Relaxed structures: Pm-3m SrTl(110) on R-3c Zr3O(0001)

5 cells of SrTl(110) on 4 of Zr3O(0001), with [1-10] along [1-210]; the film is strained by −1.1% and −3.0% in the plane and +1.4% along its normal. The learned potential PET-MAD placed the film on the substrate, for up to three pairs of terminations. DFT then relaxed up to 6 Å on each side of the interface, with the rest of the substrate held and the rest of the film rigid, and the same atoms of each slab alone.

The interface (20 O, 25 Sr, 25 Tl and 60 Zr atoms), relaxed in r2SCAN+rVV10:
130
Lattice="5.6436 0 0 0 19.5501 0 0 0 40.32" pbc="T T F"
O 2.824 1.625 7.26
O 0.002 6.513 7.26
O 2.824 11.4 7.26
O 0.002 16.288 7.26
Zr 3.704 0.042 8.265
Zr 1.01 1.647 8.27
Zr 3.751 3.182 8.272
Zr 0.882 4.929 8.265
Zr 3.832 6.535 8.27
Zr 0.929 8.069 8.272
Zr 3.704 9.817 8.265
Zr 1.01 11.422 8.27
Zr 3.751 12.957 8.272
Zr 0.882 14.704 8.265
Zr 3.832 16.31 8.27
Zr 0.929 17.845 8.272
O 0.004 3.254 9.543
O 2.826 8.141 9.543
O 0.004 13.029 9.543
O 2.826 17.916 9.543
Zr 4.755 1.625 10.789
Zr 1.851 3.298 10.796
Zr 4.678 4.83 10.792
Zr 1.934 6.513 10.789
Zr 4.673 8.185 10.796
Zr 1.856 9.717 10.792
Zr 4.755 11.4 10.789
Zr 1.851 13.073 10.796
Zr 4.678 14.605 10.792
Zr 1.934 16.288 10.789
Zr 4.673 17.96 10.796
Zr 1.856 19.492 10.792
O 0 0 12.075
O 2.822 4.888 12.075
O 0 9.775 12.075
O 2.822 14.663 12.075
Zr 3.785 0.039 13.37
Zr 0.963 1.591 13.37
Zr 3.718 3.258 13.37
Zr 0.963 4.926 13.37
Zr 3.785 6.478 13.37
Zr 0.896 8.146 13.37
Zr 3.785 9.814 13.37
Zr 0.963 11.366 13.37
Zr 3.718 13.033 13.37
Zr 0.963 14.701 13.37
Zr 3.785 16.253 13.37
Zr 0.896 17.921 13.37
O 2.843 1.624 14.675
O 0.016 6.516 14.684
O 2.801 11.414 14.673
O 5.629 16.291 14.67
Zr 1.939 19.541 15.936
Zr 4.702 1.663 15.985
Zr 1.892 3.204 15.957
Zr 4.792 4.887 15.993
Zr 1.905 6.57 15.954
Zr 4.723 8.116 15.972
Zr 1.945 9.775 15.966
Zr 4.645 11.469 15.958
Zr 1.803 13.002 15.966
Zr 4.715 14.668 15.953
Zr 1.823 16.327 15.951
Zr 4.658 17.864 15.976
O 2.873 8.146 17.23
O 5.562 13.04 17.243
O 2.787 17.919 17.209
O 0.071 3.25 17.255
Zr 1.036 1.616 18.494
Zr 3.872 3.272 18.543
Zr 1.103 4.865 18.477
Zr 3.848 6.529 18.514
Zr 1.027 8.15 18.505
Zr 3.756 9.778 18.509
Zr 0.878 11.399 18.477
Zr 3.625 13.032 18.463
Zr 0.814 14.692 18.5
Zr 3.603 16.279 18.495
Zr 0.915 17.945 18.475
Zr 3.723 19.538 18.5
Tl 5.074 4.905 21.042
Tl 5.222 16.628 21.046
Tl 5.12 1.007 21.059
Tl 5.12 8.805 21.081
Tl 5.201 12.7 21.052
Sr 2.255 2.948 21.622
Sr 2.261 6.847 21.608
Sr 2.335 10.755 21.61
Sr 2.401 14.657 21.612
Sr 2.344 18.594 21.598
Sr 5.131 2.945 24.214
Sr 5.132 6.849 24.207
Sr 5.152 10.765 24.207
Sr 5.17 14.67 24.206
Sr 5.155 18.583 24.197
Tl 2.325 0.987 24.482
Tl 2.316 4.897 24.48
Tl 2.322 8.809 24.478
Tl 2.327 12.713 24.484
Tl 2.33 16.625 24.471
Tl 5.169 0.986 27.199
Sr 2.348 2.941 27.199
Tl 5.169 4.896 27.199
Sr 2.348 6.851 27.199
Tl 5.169 8.806 27.199
Sr 2.348 10.761 27.199
Tl 5.169 12.716 27.199
Sr 2.348 14.671 27.199
Tl 5.169 16.626 27.199
Sr 2.348 18.581 27.199
Sr 5.167 2.939 30.028
Sr 5.167 6.849 30.028
Sr 5.167 10.759 30.028
Sr 5.167 14.669 30.028
Sr 5.167 18.579 30.028
Tl 2.351 0.986 30.225
Tl 2.351 4.896 30.225
Tl 2.351 8.806 30.225
Tl 2.351 12.716 30.225
Tl 2.351 16.626 30.225
Tl 5.169 0.984 32.838
Tl 5.169 4.894 32.838
Tl 5.169 8.804 32.838
Tl 5.169 12.714 32.838
Tl 5.169 16.624 32.838
Sr 2.347 2.937 33.086
Sr 2.347 6.847 33.086
Sr 2.347 10.757 33.086
Sr 2.347 14.667 33.086
Sr 2.347 18.577 33.086

The strained slab of Pm-3m SrTl(110) alone (25 Sr and 25 Tl atoms), relaxed in r2SCAN+rVV10:
50
Lattice="5.6436 0 0 0 19.5501 0 0 0 25.6" pbc="T T F"
Sr 2.354 2.936 6.913
Sr 2.354 6.846 6.911
Sr 2.354 10.754 6.915
Sr 2.354 14.664 6.914
Sr 2.356 18.576 6.914
Tl 5.177 0.983 7.15
Tl 5.176 4.892 7.148
Tl 5.176 8.804 7.15
Tl 5.176 16.621 7.148
Tl 5.177 12.709 7.151
Tl 2.353 0.982 9.78
Tl 2.354 4.895 9.778
Tl 2.352 8.805 9.78
Tl 2.353 12.712 9.78
Tl 2.352 16.623 9.778
Sr 5.171 2.938 9.972
Sr 5.174 6.847 9.973
Sr 5.172 10.757 9.974
Sr 5.173 14.669 9.972
Sr 5.174 18.579 9.973
Tl 5.173 0.985 12.802
Sr 2.351 2.94 12.802
Tl 5.173 4.895 12.802
Sr 2.351 6.85 12.802
Tl 5.173 8.805 12.802
Sr 2.351 10.76 12.802
Tl 5.173 12.715 12.802
Sr 2.351 14.67 12.802
Tl 5.173 16.625 12.802
Sr 2.351 18.58 12.802
Sr 5.17 2.938 15.631
Sr 5.17 6.848 15.631
Sr 5.17 10.758 15.631
Sr 5.17 14.668 15.631
Sr 5.17 18.578 15.631
Tl 2.354 0.984 15.828
Tl 2.354 4.894 15.828
Tl 2.354 8.804 15.828
Tl 2.354 12.714 15.828
Tl 2.354 16.624 15.828
Tl 5.173 0.982 18.441
Tl 5.173 4.892 18.441
Tl 5.173 8.802 18.441
Tl 5.173 12.713 18.441
Tl 5.173 16.622 18.441
Sr 2.35 2.935 18.689
Sr 2.35 6.845 18.689
Sr 2.35 10.755 18.689
Sr 2.35 14.665 18.689
Sr 2.35 18.575 18.689

The interface (20 O, 25 Sr, 25 Tl and 60 Zr atoms), relaxed in r2SCAN+rVV10:
130
Lattice="5.6436 0 0 0 19.5501 0 0 0 38.4" pbc="T T F"
Zr 0.948 1.639 6.776
Zr 3.787 3.268 6.771
Zr 0.932 4.859 6.769
Zr 3.769 6.527 6.776
Zr 0.965 8.156 6.771
Zr 3.754 9.747 6.769
Zr 0.948 11.414 6.776
Zr 3.787 13.043 6.771
Zr 0.932 14.635 6.769
Zr 3.769 16.302 6.776
Zr 0.965 17.931 6.771
Zr 3.754 19.522 6.769
O 0.003 3.255 8.067
O 2.825 8.142 8.067
O 0.003 13.03 8.067
O 2.825 17.917 8.067
Zr 4.754 1.628 9.299
Zr 1.849 3.297 9.312
Zr 4.682 4.829 9.31
Zr 1.932 6.515 9.299
Zr 4.671 8.185 9.312
Zr 1.86 9.716 9.31
Zr 4.754 11.403 9.299
Zr 1.849 13.072 9.312
Zr 4.682 14.604 9.31
Zr 1.932 16.291 9.299
Zr 4.671 17.96 9.312
Zr 1.86 19.492 9.31
O 5.641 0.003 10.589
O 2.82 4.89 10.589
O 5.641 9.778 10.589
O 2.82 14.665 10.589
Zr 3.785 0.039 11.888
Zr 0.963 1.591 11.888
Zr 3.718 3.258 11.888
Zr 0.963 4.926 11.888
Zr 3.785 6.478 11.888
Zr 0.896 8.146 11.888
Zr 3.785 9.814 11.888
Zr 0.963 11.366 11.888
Zr 3.718 13.033 11.888
Zr 0.963 14.701 11.888
Zr 3.785 16.253 11.888
Zr 0.896 17.921 11.888
O 2.842 1.623 13.215
O 5.627 6.51 13.179
O 2.824 11.414 13.165
O 5.642 16.302 13.203
Zr 4.643 8.14 14.425
Zr 1.901 9.794 14.429
Zr 4.691 11.425 14.434
Zr 1.931 0.008 14.536
Zr 4.721 1.66 14.528
Zr 1.896 3.201 14.536
Zr 4.787 4.882 14.517
Zr 1.826 6.566 14.469
Zr 1.861 12.989 14.472
Zr 4.765 14.661 14.477
Zr 1.842 16.351 14.535
Zr 4.685 17.885 14.522
O 2.745 8.182 15.69
O 0.023 13.023 15.698
O 0.065 3.262 15.814
O 2.821 17.908 15.825
Zr 3.725 6.578 16.892
Zr 3.772 12.999 16.892
Zr 3.825 3.378 17.027
Zr 0.847 8.198 16.97
Zr 3.688 9.772 16.965
Zr 0.791 11.363 17.027
Zr 1.067 14.568 17.044
Zr 3.759 16.194 17.011
Zr 1.111 4.869 17.062
Zr 3.787 19.52 17.077
Zr 0.909 1.614 17.179
Zr 0.989 17.979 17.192
O 5.503 9.763 17.977
O 3.059 5.037 18.074
O 3.009 14.521 18.06
O 5.47 19.538 18.303
Tl 2.235 7.9 19.672
Tl 2.25 11.619 19.703
Tl 1.788 16.196 19.744
Tl 1.812 3.312 19.757
Sr 4.682 5.579 20.018
Sr 4.66 13.946 20.011
Tl 2.009 19.539 20.058
Sr 4.704 1.748 20.182
Sr 4.697 17.785 20.18
Sr 5.007 9.746 20.26
Sr 1.96 5.828 22.749
Sr 1.953 13.686 22.752
Sr 1.943 1.936 22.926
Sr 2.033 9.752 22.875
Sr 1.938 17.575 22.92
Tl 4.788 3.882 23.037
Tl 4.783 7.714 23.006
Tl 4.777 11.796 22.988
Tl 4.784 15.633 23.039
Tl 4.703 19.531 23.066
Sr 4.911 1.935 25.801
Tl 2.09 3.889 25.801
Sr 4.911 5.844 25.801
Tl 2.09 7.8 25.801
Sr 4.911 9.755 25.801
Tl 2.09 11.71 25.801
Sr 4.911 13.665 25.801
Tl 2.09 15.62 25.801
Sr 4.911 17.575 25.801
Tl 2.09 19.53 25.801
Sr 2.087 1.932 28.63
Sr 2.087 5.843 28.63
Sr 2.087 9.752 28.63
Sr 2.087 13.662 28.63
Sr 2.087 17.573 28.63
Tl 4.915 3.889 28.827
Tl 4.915 7.799 28.827
Tl 4.915 11.709 28.827
Tl 4.915 15.619 28.827
Tl 4.915 19.529 28.827
Tl 2.089 3.887 31.44
Tl 2.089 7.797 31.44
Tl 2.089 11.707 31.44
Tl 2.089 15.617 31.44
Tl 2.089 19.527 31.44
Sr 4.911 1.93 31.687
Sr 4.911 5.84 31.687
Sr 4.911 9.75 31.687
Sr 4.911 13.66 31.687
Sr 4.911 17.57 31.687
